Relaxed surfaces of TaAlSi (Fdd2)

Miller indices refer to the conventional cell with roughly a = 4.9 Å, b = 8.8 Å, c = 8.4 Å. A slab's termination, or an adsorbate's site, needn't be the most stable one. Unless it was free, the lattice is the bulk crystal's, which may come from another functional.

A (110) slab (8 Al, 8 Si and 8 Ta atoms), relaxed in r2SCAN:
24
Lattice="5.0669 0 0 0 8.3958 0 0 0 21.3916" pbc="T T F"
Al 2.549 0.726 7.3
Al 4.653 2.554 7.304
Si 2.019 3.821 7.568
Si 5.028 5.677 7.607
Ta 2.501 6.386 7.584
Ta 0.019 8.242 7.599
Ta 1.248 2.113 9.432
Si 3.775 1.338 9.533
Ta 3.848 4.154 9.485
Si 1.391 7.698 9.704
Al 1.322 5.031 9.767
Al 3.908 7.036 9.757
Al 0.097 0.833 11.624
Al 2.579 2.838 11.634
Si 0.028 3.5 11.688
Si 2.711 5.536 11.859
Ta 2.638 8.352 11.907
Ta 0.172 6.311 11.96
Si 1.459 1.479 13.784
Ta 3.985 2.189 13.808
Ta 1.4 4.044 13.793
Si 4.467 8.019 13.823
Al 3.938 4.924 14.092
Al 1.833 6.752 14.087

A (110) slab with H added as an adsorbate (16 Al, 1 H, 16 Si and 16 Ta atoms), relaxed in r2SCAN with the first 24 atoms held:
49
Lattice="5.0669 8.3958 0 -5.0669 8.3958 0 0 0 21.3916" pbc="T T F"
Al -2.518 9.122 6.05
Al 2.549 9.122 6.05
Al -0.414 2.554 6.054
Al -0.414 10.95 6.054
Si 2.019 3.821 6.318
Ta -2.566 6.386 6.334
Ta 2.501 6.386 6.334
Ta 0.019 8.242 6.349
Si 2.019 12.217 6.318
Ta 0.019 16.638 6.349
Si -0.039 5.677 6.357
Si -0.039 14.072 6.357
Ta 1.248 2.113 8.182
Ta -1.219 4.154 8.235
Ta 1.248 10.509 8.182
Ta -1.219 12.55 8.235
Si -1.292 9.734 8.283
Si 3.775 9.734 8.283
Al 1.322 5.031 8.517
Al -1.159 7.036 8.507
Al 3.908 7.036 8.507
Si -3.675 7.698 8.454
Si 1.391 7.698 8.454
Al 1.322 13.427 8.517
Al 0.098 9.286 10.324
Al 0.095 0.791 10.424
Si 0.051 3.477 10.435
Al -2.478 11.206 10.383
Al 2.609 11.226 10.4
Si 0.039 11.912 10.43
Si 2.708 5.506 10.621
Si -2.373 5.566 10.589
Ta 0.189 6.323 10.713
Ta -2.396 8.335 10.672
Ta 2.597 8.31 10.658
Ta 0.144 14.7 10.692
Si -0.254 8.148 12.525
Si -3.542 9.759 12.525
Ta 1.408 12.461 12.519
Ta -1.009 2.222 12.619
Ta 1.4 3.96 12.588
Si 4.257 7.951 12.636
Si 1.551 9.922 12.575
Ta -1.049 10.611 12.555
Al -1.171 5.009 12.757
Al 1.886 6.668 12.888
Al -3.434 6.787 12.875
Al -1.108 13.32 12.87
H -0.095 3.594 13.751

A (110) slab with H added as an adsorbate (16 Al, 1 H, 16 Si and 16 Ta atoms), relaxed in r2SCAN with the first 24 atoms held:
49
Lattice="5.0669 8.3958 0 -5.0669 8.3958 0 0 0 21.3916" pbc="T T F"
Al -2.518 9.122 6.05
Al 2.549 9.122 6.05
Al -0.414 2.554 6.054
Al -0.414 10.95 6.054
Si 2.019 3.821 6.318
Ta -2.566 6.386 6.334
Ta 2.501 6.386 6.334
Ta 0.019 8.242 6.349
Si 2.019 12.217 6.318
Ta 0.019 16.638 6.349
Si -0.039 5.677 6.357
Si -0.039 14.072 6.357
Ta 1.248 2.113 8.182
Ta -1.219 4.154 8.235
Ta 1.248 10.509 8.182
Ta -1.219 12.55 8.235
Si -1.292 9.734 8.283
Si 3.775 9.734 8.283
Al 1.322 5.031 8.517
Al -1.159 7.036 8.507
Al 3.908 7.036 8.507
Si -3.675 7.698 8.454
Si 1.391 7.698 8.454
Al 1.322 13.427 8.517
Al 0.101 0.867 10.322
Al 0.094 9.187 10.404
Al -2.482 11.227 10.387
Al 2.576 11.227 10.375
Si 0.028 11.872 10.438
Si 0.033 3.498 10.456
Si -2.362 5.511 10.589
Si 2.703 5.563 10.62
Ta 0.149 6.298 10.7
Ta -2.452 8.331 10.671
Ta 2.671 8.368 10.67
Ta 0.183 14.694 10.712
Ta -1.125 2.131 12.54
Si 4.74 8.087 12.515
Si 1.427 9.817 12.54
Si -3.614 9.937 12.547
Ta 1.406 12.404 12.541
Ta 1.38 4.097 12.596
Si -0.736 7.927 12.618
Ta -1.093 10.552 12.556
Al -1.123 4.883 12.843
Al 1.742 6.81 12.822
Al -1.134 13.307 12.815
Al -3.168 6.688 12.868
H 0.301 4.784 13.968

A (110) slab (16 Al, 16 Si and 16 Ta atoms), relaxed in r2SCAN with the first 24 atoms held:
48
Lattice="5.0669 8.3958 0 -5.0669 8.3958 0 0 0 21.3916" pbc="T T F"
Al -2.518 9.122 6.05
Al 2.549 9.122 6.05
Al -0.414 2.554 6.054
Al -0.414 10.95 6.054
Si 2.019 3.821 6.318
Ta -2.566 6.386 6.334
Ta 2.501 6.386 6.334
Ta 0.019 8.242 6.349
Si 2.019 12.217 6.318
Ta 0.019 16.638 6.349
Si -0.039 5.677 6.357
Si -0.039 14.072 6.357
Ta 1.248 2.113 8.182
Ta -1.219 4.154 8.235
Ta 1.248 10.509 8.182
Ta -1.219 12.55 8.235
Si -1.292 9.734 8.283
Si 3.775 9.734 8.283
Al 1.322 5.031 8.517
Al -1.159 7.036 8.507
Al 3.908 7.036 8.507
Si -3.675 7.698 8.454
Si 1.391 7.698 8.454
Al 1.322 13.427 8.517
Al 0.097 9.287 10.323
Al 0.102 0.79 10.423
Si 0.029 3.483 10.441
Al -2.495 11.213 10.385
Al 2.583 11.234 10.397
Si 0.028 11.914 10.437
Si 2.702 5.507 10.614
Si -2.372 5.569 10.643
Ta 0.183 6.316 10.709
Ta -2.394 8.344 10.693
Ta 2.6 8.33 10.654
Ta 0.14 14.695 10.685
Si -0.262 8.153 12.521
Ta 1.386 12.446 12.541
Ta -1.06 2.168 12.571
Ta 1.401 4.007 12.558
Si 4.26 7.928 12.624
Si -3.582 9.813 12.566
Si 1.509 9.911 12.614
Ta -1.07 10.604 12.554
Al -1.145 4.919 12.817
Al 1.886 6.695 12.869
Al -3.441 6.76 12.881
Al -1.115 13.331 12.868

A (010) slab (4 Al, 4 Si and 4 Ta atoms), relaxed in r2SCAN:
12
Lattice="4.8768 0 0 -2.3503 4.2731 0 0 0 21.5261" pbc="T T F"
Si -0.08 1.286 7.414
Al 2.696 2.849 7.359
Ta 0.143 4.193 7.602
Ta 1.236 2.232 9.508
Al 3.717 0.78 9.745
Si -1.222 3.563 9.676
Al 1.278 0.78 11.781
Si 1.217 3.563 11.85
Ta -1.202 2.232 12.018
Ta -2.296 4.193 13.924
Si 2.358 1.286 14.112
Al 0.258 2.849 14.167

A (010) slab with H added as an adsorbate (12 Al, 1 H, 12 Si and 12 Ta atoms), relaxed in r2SCAN with the first 18 atoms held:
37
Lattice="-7.227 4.2731 0 -0.1762 -8.5462 0 0 0 21.5261" pbc="T T F"
Al -2.357 -5.697 6.109
Al -4.707 -1.424 6.109
Al -7.057 2.849 6.109
Si -0.257 -7.26 6.164
Si -2.607 -2.987 6.164
Si -4.957 1.286 6.164
Ta -4.91 -4.353 6.352
Ta -7.26 -0.08 6.352
Ta -2.384 -0.08 6.352
Ta -3.817 -6.314 8.258
Ta -6.167 -2.041 8.258
Ta -1.291 -2.041 8.258
Si -1.398 -4.983 8.426
Si -3.748 -0.71 8.426
Si -6.098 3.563 8.426
Al -1.337 -7.766 8.495
Al -3.687 -3.493 8.495
Al -6.037 0.78 8.495
Al -6.148 -3.493 10.525
Al -3.64 0.781 10.522
Si -3.852 -4.985 10.618
Al -1.275 -3.487 10.589
Si -6.219 -0.707 10.6
Si -1.338 -0.713 10.599
Ta -6.104 2.248 10.723
Ta -1.392 -6.325 10.792
Ta -3.764 -2.031 10.763
Ta -4.867 -0.083 12.674
Ta -7.221 4.233 12.665
Ta -2.497 -4.407 12.763
Si -5.089 -2.96 12.842
Si -2.57 1.237 12.825
Al -4.871 -5.692 12.91
Al -2.262 -1.484 12.906
Si -7.269 1.351 12.875
Al -7.27 -1.326 13.009
H -1.418 -5.138 14.138

A (010) slab with H added as an adsorbate (12 Al, 1 H, 12 Si and 12 Ta atoms), relaxed in r2SCAN with the first 18 atoms held:
37
Lattice="-7.227 4.2731 0 -0.1762 -8.5462 0 0 0 21.5261" pbc="T T F"
Al -2.357 -5.697 6.109
Al -4.707 -1.424 6.109
Al -7.057 2.849 6.109
Si -0.257 -7.26 6.164
Si -2.607 -2.987 6.164
Si -4.957 1.286 6.164
Ta -4.91 -4.353 6.352
Ta -7.26 -0.08 6.352
Ta -2.384 -0.08 6.352
Ta -3.817 -6.314 8.258
Ta -6.167 -2.041 8.258
Ta -1.291 -2.041 8.258
Si -1.398 -4.983 8.426
Si -3.748 -0.71 8.426
Si -6.098 3.563 8.426
Al -1.337 -7.766 8.495
Al -3.687 -3.493 8.495
Al -6.037 0.78 8.495
Al -6.123 -3.487 10.52
Al -1.247 -3.5 10.529
Al -3.615 0.776 10.514
Si -3.836 -4.98 10.64
Si -6.185 -0.71 10.599
Si -1.311 -0.707 10.599
Ta -1.384 -6.322 10.761
Ta -3.722 -2.044 10.762
Ta -6.074 2.246 10.769
Ta -2.482 -4.314 12.731
Ta -4.823 -0.061 12.686
Ta -7.125 4.156 12.673
Si -5.082 -2.921 12.836
Si -2.48 1.14 12.79
Si -0.151 -2.991 12.862
Al -2.256 -1.456 12.926
Al -7.161 -1.405 12.901
Al -4.761 -5.739 12.984
H -3.497 -4.975 14.126
